Relaxed structures from a DFT study of EtNH2 adsorbed on bare Ge(100), with buckled dimers (p(2×2))

They can include metastable forms and reference structures, such as a clean host or a free molecule. Learned potentials proposed many of the starting structures, and made any amorphous part.

A slab (C2Ge56H23N), relaxed in r2SCAN+rVV10 with the first 32 atoms held:
82
Lattice="11.3135 0 0 0 11.3135 0 0 0 31" pbc="T T F"
H 3.683 0.842 5.007
H 9.322 0.855 5
H 4.815 1.974 5.007
H 10.459 1.992 5
H 0.855 3.665 5
H 6.498 3.683 5.007
H 1.992 4.802 5
H 7.63 4.815 5.007
H 3.665 6.511 5
H 9.34 6.498 5.007
H 4.802 7.649 5
H 10.472 7.63 5.007
H 0.842 9.34 5.007
H 6.511 9.322 5
H 1.974 10.472 5.007
H 7.649 10.459 5
Ge 2.828 0 5.938
Ge 8.485 0 5.938
Ge 0 2.828 5.938
Ge 5.657 2.828 5.938
Ge 2.828 5.657 5.938
Ge 8.485 5.657 5.938
Ge 0 8.485 5.938
Ge 5.657 8.485 5.938
Ge 1.414 1.414 7.353
Ge 7.071 1.414 7.353
Ge 4.243 4.243 7.353
Ge 9.899 4.243 7.353
Ge 1.414 7.071 7.353
Ge 7.071 7.071 7.353
Ge 4.243 9.899 7.353
Ge 9.899 9.899 7.353
Ge 11.304 0.009 8.761
Ge 8.528 2.785 8.761
Ge 2.785 2.873 8.76
Ge 0.013 5.649 8.756
Ge 5.649 5.665 8.762
Ge 2.871 8.443 8.763
Ge 8.441 8.528 8.76
Ge 5.664 11.299 8.756
Ge 4.224 1.431 10.072
Ge 7.094 4.22 10.083
Ge 9.882 7.089 10.074
Ge 1.435 9.88 10.087
Ge 9.92 1.393 10.264
Ge 1.396 4.27 10.262
Ge 4.262 7.052 10.266
Ge 7.043 9.917 10.262
Ge 5.637 2.83 11.45
Ge 2.823 0.012 11.469
Ge 8.482 5.677 11.453
Ge 11.303 8.491 11.468
Ge 8.467 0.008 11.715
Ge 11.305 2.848 11.716
Ge 2.83 5.659 11.728
Ge 5.655 8.483 11.729
Ge 7.094 1.584 13.046
Ge 4.245 4.088 13.026
Ge 9.728 4.22 13.049
Ge 7.227 7.071 13.03
Ge 1.562 1.471 13.058
Ge 1.431 7.229 13.061
Ge 9.844 9.752 13.057
Ge 4.085 9.88 13.062
Ge 4.96 0.71 13.833
Ge 10.601 6.355 13.835
Ge 0.663 10.652 13.829
Ge 6.299 5.014 14.023
Ge 3.284 2.408 14.647
Ge 2.341 8.972 14.643
Ge 8.05 3.26 14.664
Ge 8.905 8.034 14.65
H 3.843 6.292 15.464
H 5.116 7.504 15.523
N 5.732 5.561 15.948
C 4.708 6.632 16.039
H 5.395 4.711 16.399
H 6.581 5.839 16.438
C 4.333 6.954 17.47
H 3.579 7.742 17.479
H 3.917 6.08 17.976
H 5.199 7.306 18.035

A slab (C2Ge56H23N), relaxed in r2SCAN+rVV10 with the first 32 atoms held:
82
Lattice="11.3135 0 0 0 11.3135 0 0 0 31" pbc="T T F"
H 3.683 0.842 5.007
H 9.322 0.855 5
H 4.815 1.974 5.007
H 10.459 1.992 5
H 0.855 3.665 5
H 6.498 3.683 5.007
H 1.992 4.802 5
H 7.63 4.815 5.007
H 3.665 6.511 5
H 9.34 6.498 5.007
H 4.802 7.649 5
H 10.472 7.63 5.007
H 0.842 9.34 5.007
H 6.511 9.322 5
H 1.974 10.472 5.007
H 7.649 10.459 5
Ge 2.828 0 5.938
Ge 8.485 0 5.938
Ge 0 2.828 5.938
Ge 5.657 2.828 5.938
Ge 2.828 5.657 5.938
Ge 8.485 5.657 5.938
Ge 0 8.485 5.938
Ge 5.657 8.485 5.938
Ge 1.414 1.414 7.353
Ge 7.071 1.414 7.353
Ge 4.243 4.243 7.353
Ge 9.899 4.243 7.353
Ge 1.414 7.071 7.353
Ge 7.071 7.071 7.353
Ge 4.243 9.899 7.353
Ge 9.899 9.899 7.353
Ge 11.303 0.008 8.761
Ge 8.526 2.784 8.76
Ge 2.786 2.873 8.761
Ge 0.017 5.649 8.756
Ge 5.648 5.664 8.762
Ge 2.87 8.439 8.762
Ge 8.442 8.53 8.76
Ge 5.663 11.305 8.758
Ge 4.229 1.442 10.081
Ge 7.091 4.218 10.083
Ge 9.887 7.091 10.07
Ge 1.434 9.877 10.083
Ge 9.918 1.392 10.262
Ge 1.398 4.27 10.265
Ge 4.26 7.046 10.266
Ge 7.043 9.921 10.259
Ge 8.491 5.671 11.439
Ge 2.827 0.006 11.457
Ge 5.636 2.844 11.472
Ge 11.303 8.492 11.472
Ge 8.463 0.011 11.718
Ge 11.303 2.844 11.712
Ge 2.831 5.656 11.741
Ge 5.655 8.482 11.717
Ge 1.554 1.452 13.039
Ge 9.729 4.219 13.045
Ge 7.222 7.057 12.998
Ge 4.088 9.878 13.05
Ge 7.096 1.589 13.057
Ge 4.23 4.083 13.065
Ge 1.436 7.233 13.068
Ge 9.832 9.748 13.062
Ge 4.961 0.704 13.825
Ge 10.606 6.352 13.831
Ge 0.654 10.641 13.825
Ge 6.291 5.03 14.049
Ge 3.263 2.37 14.649
Ge 8.893 8.017 14.63
Ge 2.349 8.979 14.643
Ge 8.053 3.271 14.671
H 4.798 7.367 15.385
H 3.315 5.352 15.585
N 6.008 5.771 15.99
H 6.894 6.253 16.152
C 4.871 6.7 16.248
C 3.586 5.936 16.465
H 5.98 4.984 16.635
H 2.776 6.637 16.667
H 5.112 7.315 17.12
H 3.67 5.253 17.314

A slab (C2Ge56H23N), relaxed in r2SCAN+rVV10 with the first 32 atoms held:
82
Lattice="11.3135 0 0 0 11.3135 0 0 0 31" pbc="T T F"
H 3.683 0.842 5.007
H 9.322 0.855 5
H 4.815 1.974 5.007
H 10.459 1.992 5
H 0.855 3.665 5
H 6.498 3.683 5.007
H 1.992 4.802 5
H 7.63 4.815 5.007
H 3.665 6.511 5
H 9.34 6.498 5.007
H 4.802 7.649 5
H 10.472 7.63 5.007
H 0.842 9.34 5.007
H 6.511 9.322 5
H 1.974 10.472 5.007
H 7.649 10.459 5
Ge 2.828 0 5.938
Ge 8.485 0 5.938
Ge 0 2.828 5.938
Ge 5.657 2.828 5.938
Ge 2.828 5.657 5.938
Ge 8.485 5.657 5.938
Ge 0 8.485 5.938
Ge 5.657 8.485 5.938
Ge 1.414 1.414 7.353
Ge 7.071 1.414 7.353
Ge 4.243 4.243 7.353
Ge 9.899 4.243 7.353
Ge 1.414 7.071 7.353
Ge 7.071 7.071 7.353
Ge 4.243 9.899 7.353
Ge 9.899 9.899 7.353
Ge 11.303 0.012 8.761
Ge 8.53 2.788 8.759
Ge 2.783 2.871 8.761
Ge 0.009 5.649 8.758
Ge 5.649 5.666 8.761
Ge 2.873 8.444 8.759
Ge 8.443 8.527 8.763
Ge 5.667 11.296 8.756
Ge 4.223 1.425 10.069
Ge 7.097 4.224 10.081
Ge 9.877 7.084 10.084
Ge 1.436 9.88 10.079
Ge 9.921 1.398 10.265
Ge 1.385 4.263 10.263
Ge 4.264 7.055 10.261
Ge 7.053 9.923 10.266
Ge 5.646 2.822 11.434
Ge 2.819 0.009 11.469
Ge 8.471 5.678 11.471
Ge 0.001 8.487 11.458
Ge 8.477 0.019 11.725
Ge 11.293 2.845 11.736
Ge 2.825 5.657 11.708
Ge 5.659 8.489 11.724
Ge 4.249 4.088 12.98
Ge 7.221 7.088 13.046
Ge 1.436 7.219 13.05
Ge 9.882 9.764 13.046
Ge 1.566 1.466 13.072
Ge 7.092 1.597 13.055
Ge 9.708 4.22 13.076
Ge 4.089 9.879 13.055
Ge 4.957 0.712 13.826
Ge 10.602 6.357 13.83
Ge 0.705 10.631 13.863
Ge 6.254 5.047 14.038
Ge 3.297 2.426 14.627
Ge 8.932 8.06 14.633
Ge 8.011 3.281 14.704
Ge 2.393 8.918 14.654
H 4.757 6.415 15.622
N 5.391 5.647 15.844
H 4.801 4.872 16.149
H 6.952 6.852 16.519
C 6.325 6.055 16.925
H 6.973 5.198 17.118
H 4.951 7.362 17.964
C 5.594 6.504 18.173
H 4.976 5.702 18.582
H 6.31 6.801 18.939
